Relaxed structures: P21/c CaTiSiO5(100) on I-42d CuInSe2(103)

2 cells of CaTiSiO5(100) on 2 of CuInSe2(103), with [011] along [3-1-1]; the film is strained by +4.0% and −4.8% in the plane and −0.4% along its normal. The learned potential PET-MAD placed the film on the substrate, for up to three pairs of terminations. DFT then relaxed up to 6 Å on each side of the interface, with the rest of the substrate held and the rest of the film rigid, and the same atoms of each slab alone.

The interface (Ca32Cu28In28O160Se56Si32Ti32), relaxed in r2SCAN+rVV10:
368
Lattice="2.893 10.4423 0 -11.5721 0 0 0 0 60.48" pbc="T T F"
Se -4.136 6.345 7.107
Se 1.65 6.345 7.107
Se -9.964 2.144 7.931
Se -4.178 2.144 7.931
In -5.3 4.49 8.166
In 0.486 4.49 8.166
Se -7.276 8.426 8.834
Se -1.49 8.426 8.834
In -11.188 0.287 9.16
In -5.402 0.287 9.16
Cu -8.875 6.506 9.206
Cu -3.089 6.506 9.206
Se -7.391 4.542 9.724
Se -1.605 4.542 9.724
Cu -8.807 2.543 10.005
Cu -3.021 2.543 10.005
Se -7.388 0.664 10.715
Se -1.602 0.664 10.715
In -5.801 8.8 10.924
In -0.015 8.8 10.924
Se -4.149 6.852 11.37
Se 1.637 6.852 11.37
In -5.823 4.88 11.776
In -0.037 4.88 11.776
Se -10.126 2.746 12.051
Se -4.34 2.746 12.051
Cu -5.789 0.86 12.527
Cu -0.003 0.86 12.527
Se -7.407 9.291 12.97
Se -1.621 9.291 12.97
Cu -8.679 7.282 13.372
Cu -2.893 7.282 13.372
Se -7.233 5.418 13.871
Se -1.446 5.418 13.871
In -8.679 3.263 14.176
In -2.893 3.263 14.176
Se -7.058 1.254 14.579
Se -1.272 1.254 14.579
In -5.786 9.687 14.981
In 0 9.687 14.981
Se -4.34 7.532 15.286
Se 1.446 7.532 15.286
Cu -5.786 5.668 15.785
Cu 0 5.668 15.785
Se -10.3 3.658 16.187
Se -4.514 3.658 16.187
Cu -5.786 1.649 16.589
Cu 0 1.649 16.589
Se -7.233 10.227 17.089
Se -1.447 10.227 17.089
In -8.679 8.072 17.394
In -2.893 8.072 17.394
Se -7.058 6.063 17.796
Se -1.272 6.063 17.796
In -8.679 4.053 18.198
In -2.893 4.053 18.198
Se -7.233 1.898 18.503
Se -1.446 1.898 18.503
Cu -8.679 0.034 19.003
Cu -2.893 0.034 19.003
Se -4.514 8.467 19.405
Se 1.272 8.467 19.405
Cu -5.786 6.458 19.807
Cu 0 6.458 19.807
Se -10.126 4.593 20.306
Se -4.34 4.593 20.306
In -5.786 2.439 20.611
In 0 2.439 20.611
Se -9.951 0.429 21.013
Se -4.165 0.429 21.013
In -8.679 8.862 21.416
In -2.893 8.862 21.416
Se -7.233 6.707 21.721
Se -1.447 6.707 21.721
Cu -8.679 4.843 22.22
Cu -2.893 4.843 22.22
Se -7.407 2.834 22.622
Se -1.621 2.834 22.622
Cu -8.679 0.824 23.024
Cu -2.893 0.824 23.024
Se -4.34 9.402 23.524
Se 1.446 9.402 23.524
In -5.786 7.248 23.829
In 0 7.248 23.829
Se -4.182 5.244 24.212
Se -9.924 5.259 24.241
In 0.061 3.226 24.571
In -5.859 3.281 24.703
Se -4.503 1.042 24.765
Se -10.062 1.096 24.957
Cu -8.502 9.568 25.33
Cu -3.005 9.647 25.519
Se -7.389 7.518 25.937
Se -1.598 7.729 25.873
Cu -2.961 5.772 26.187
Cu -8.809 5.566 26.367
Se -1.535 3.848 26.52
In -2.844 1.572 26.669
Se -7.216 3.798 26.892
In -8.708 1.65 27.155
Se 1.838 10.221 27.323
Se -4.557 9.788 27.407
In 0.32 8.146 27.591
Cu 0.28 4.199 27.923
In -5.826 7.524 28.1
Se -3.951 5.845 28.33
Cu -5.315 3.91 28.418
Se 1.548 6.1 28.379
Se -4.486 1.676 28.557
Cu -0.83 1.42 28.94
Cu -6.057 0.068 29.043
Se -10.284 2.437 29.079
O -6.424 7.295 30.19
O -1.785 1.759 30.591
O -5.133 3.736 30.623
O 2.161 8.874 30.651
O -1.532 4.493 31.013
O -1.803 7.032 31.044
O -5.907 9.759 31.022
O -3.142 10.26 31.008
O -7.858 4.234 31.144
O -0.6 9.503 31.143
Ca -8.566 6.715 31.175
Ca -4.057 1.453 31.344
O 1.181 5.131 31.273
Ca -3.766 5.493 31.324
Si -5.839 8.18 31.426
Ca -11.035 0.325 31.452
O -9.02 1.707 31.562
Si -1.413 2.958 31.588
Ti -9.553 3.496 31.601
Ti -2.279 8.696 31.603
Si 0.906 9.005 31.636
Si -6.356 3.761 31.651
Ti -0.432 5.898 31.691
Ti -7.638 0.623 31.783
O -4.298 7.845 31.906
O 0.104 2.74 32.165
O -6.493 2.225 32.266
O 0.633 7.508 32.284
O -6.966 8.004 32.619
O -2.643 2.921 32.7
O -5.854 4.901 32.726
O 1.406 10.131 32.726
O -1.996 8.764 33.431
O -9.187 3.546 33.463
O -0.726 5.433 33.473
O -7.852 0.074 33.554
O -4.212 0.861 33.801
O -8.576 6.09 33.812
O -10.603 0.556 33.919
O -3.402 5.826 33.918
Ti -3.087 2.391 34.507
Ca 0.314 2.946 34.514
O -4.691 3.278 34.526
Si -8.612 4.634 34.543
Ti -5.228 5.036 34.509
Ti -7.447 7.566 34.463
Ca -4.104 8.184 34.486
O -9.021 8.502 34.51
Si -1.382 9.854 34.535
Ti 2.003 10.251 34.52
Si -9.169 0.187 34.602
Ca -6.457 1.887 34.631
Si -1.965 5.451 34.59
Ca 0.781 7.086 34.616
O -1.459 1.537 34.683
O -5.813 6.749 34.698
O -7.139 4.246 35.111
O 0.089 9.448 35.089
O -2.009 3.97 35.238
O -6.351 9.152 35.24
O -8.631 1.338 35.614
O -9.843 4.656 35.637
O -1.401 6.572 35.621
O -2.608 9.864 35.623
O -3.47 1.829 36.434
O -4.673 5.123 36.43
O -7.809 7.05 36.434
O 2.56 10.344 36.43
O 0.242 2.501 36.837
O -4.097 7.722 36.837
O -6.191 2.186 36.946
O 1.042 7.407 36.946
Si 0.171 1.016 37.51
Ti -8.049 1.437 37.517
Si -4.699 1.843 37.534
Ti -10.226 4.043 37.522
Ca -6.817 4.588 37.477
O -0.262 4.917 37.462
Si -4.168 6.237 37.51
Ti -0.816 6.658 37.517
Si -9.039 7.064 37.534
Ti -2.993 9.264 37.522
Ca 0.415 9.809 37.477
O -4.601 10.138 37.462
O -8.61 3.169 37.573
Ca -2.069 3.514 37.559
O -1.377 8.39 37.573
Ca -6.409 8.735 37.559
O -9.909 0.674 38.096
O -2.676 5.895 38.096
O -4.773 0.36 38.211
O -9.112 5.581 38.211
O -1.052 1.026 38.616
O -4.194 2.956 38.616
O -5.391 6.248 38.616
O -8.534 8.177 38.616
O -7.481 1.541 39.408
O 0.956 3.468 39.411
O -0.248 6.762 39.408
O -3.384 8.689 39.411
O -6.898 4.136 39.816
O 0.334 9.357 39.816
O -1.764 3.816 39.927
O -6.104 9.038 39.927
Ti -1.448 0.453 40.504
Ca -9.607 0.987 40.464
O -3.059 1.327 40.459
Si -6.973 2.651 40.49
Ti -3.622 3.062 40.504
Si -0.272 3.478 40.514
Ca -9.199 5.135 40.546
Ti -5.787 5.674 40.504
Ca -2.375 6.208 40.464
O -7.399 6.548 40.459
Si 0.26 7.873 40.49
Ti -7.962 8.283 40.504
Si -4.611 8.699 40.514
Ca -1.966 10.356 40.546
O -4.175 4.801 40.569
O -8.515 10.022 40.569
O -5.481 2.305 41.077
O 1.751 7.526 41.077
O -0.341 1.995 41.19
O -4.681 7.216 41.19
O -8.199 2.665 41.593
O 0.23 4.594 41.594
O -0.966 7.887 41.593
O -4.109 9.816 41.594
O -3.051 3.171 42.397
O -6.188 5.098 42.402
O -7.39 8.393 42.397
O 1.045 10.319 42.402
O -9.708 0.549 42.804
O -2.475 5.771 42.804
O -4.569 0.234 42.914
O -8.909 5.455 42.914
Ca -5.195 2.636 43.444
O -10.212 2.966 43.43
Ca 2.037 7.857 43.444
O -2.979 8.187 43.43
O -6.988 1.218 43.541
Ca -0.447 1.563 43.526
Ti -8.604 2.092 43.489
Si -2.546 4.286 43.477
Ti 0.806 4.706 43.484
Si -7.417 5.112 43.501
O 0.245 6.439 43.541
Ca -4.787 6.784 43.526
Ti -1.371 7.313 43.489
Si -6.886 9.507 43.477
Ti -3.534 9.928 43.484
Si -0.185 10.334 43.501
O -1.054 3.944 44.063
O -5.394 9.165 44.063
O -7.49 3.63 44.178
O -0.257 8.851 44.178
O -2.573 1.004 44.584
O -3.769 4.296 44.584
O -6.912 6.225 44.584
O -8.109 9.517 44.584
O -8.995 1.516 45.379
O -10.198 4.811 45.375
O -1.762 6.737 45.379
O -2.966 10.032 45.375
O -5.276 2.185 45.783
O 1.956 7.406 45.783
O -0.142 1.865 45.894
O -4.482 7.086 45.894
Ca -0.753 4.256 46.431
O -5.777 4.597 46.426
Ca -5.092 9.478 46.431
O 1.455 9.818 46.426
Si -5.351 0.7 46.458
Ti -2 1.111 46.471
Si -10.222 1.526 46.481
O -2.553 2.849 46.536
Ca -7.577 3.183 46.514
Ti -4.165 3.722 46.472
Si -9.69 5.921 46.458
Ti -6.34 6.332 46.471
Si -2.989 6.748 46.481
O -6.893 8.07 46.536
Ca -0.344 8.405 46.514
Ti -8.505 8.944 46.472
O -3.86 0.353 47.044
O -8.199 5.574 47.044
O -10.291 0.044 47.157
O -3.059 5.265 47.157
O -6.577 0.714 47.561
O -9.72 2.643 47.562
O 0.656 5.935 47.561
O -2.487 7.864 47.562
O -1.429 1.22 48.365
O -4.566 3.147 48.369
O -5.769 6.441 48.365
O -8.905 8.368 48.369
O -0.816 3.807 48.758
O -5.155 9.028 48.758
O -7.264 3.524 48.879
O -0.031 8.745 48.879
O -8.575 1.031 49.297
O -1.342 6.252 49.297
Ca -3.582 0.676 49.379
Si -0.855 2.329 49.409
Si -5.8 3.127 49.446
Ca -7.922 5.898 49.379
Si -5.195 7.55 49.409
Si 1.433 8.348 49.446
Ti -6.959 0.149 49.505
Ti -9.154 2.742 49.475
O -9.695 4.504 49.452
Ca -3.088 4.817 49.479
Ti 0.273 5.37 49.505
Ti -1.921 7.963 49.475
O -2.462 9.725 49.452
Ca -7.427 10.038 49.479
O -10.985 1.958 50.07
O -3.753 7.179 50.07
O -5.838 1.69 50.207
O 1.395 6.912 50.207
O -2.099 2.361 50.528
O -5.233 4.252 50.524
O -6.438 7.582 50.528
O 2 9.474 50.524
O -8.564 2.919 51.268
O -0.207 4.86 51.279
O -1.331 8.14 51.268
O -4.547 10.081 51.279
O -3.399 0.309 51.715
O -7.738 5.53 51.715
O -2.955 4.972 51.867
O -7.294 10.193 51.867
Ti -2.366 1.9 52.319
Ti -4.866 4.26 52.329
Ti -6.705 7.121 52.319
Ti 2.366 9.482 52.329
Si -8.058 4.045 52.366
Si -1.405 4.822 52.439
Si -0.826 9.266 52.366
Si -5.745 10.043 52.439
Ca -10.421 2.178 52.639
Ca -3.188 7.399 52.639
Ca -6.049 1.102 52.667
Ca 1.184 6.323 52.667
O -0.954 0.727 52.924
O -3.988 2.662 52.882
O -6.562 3.493 52.854
O -5.294 5.949 52.924
O -8.328 7.883 52.882
O 0.67 8.714 52.854
O -1.238 3.278 52.998
O -5.577 8.499 52.998
O -9.337 4.218 53.316
O -2.105 9.439 53.316
O -8.34 0.849 53.376
O -1.107 6.07 53.376
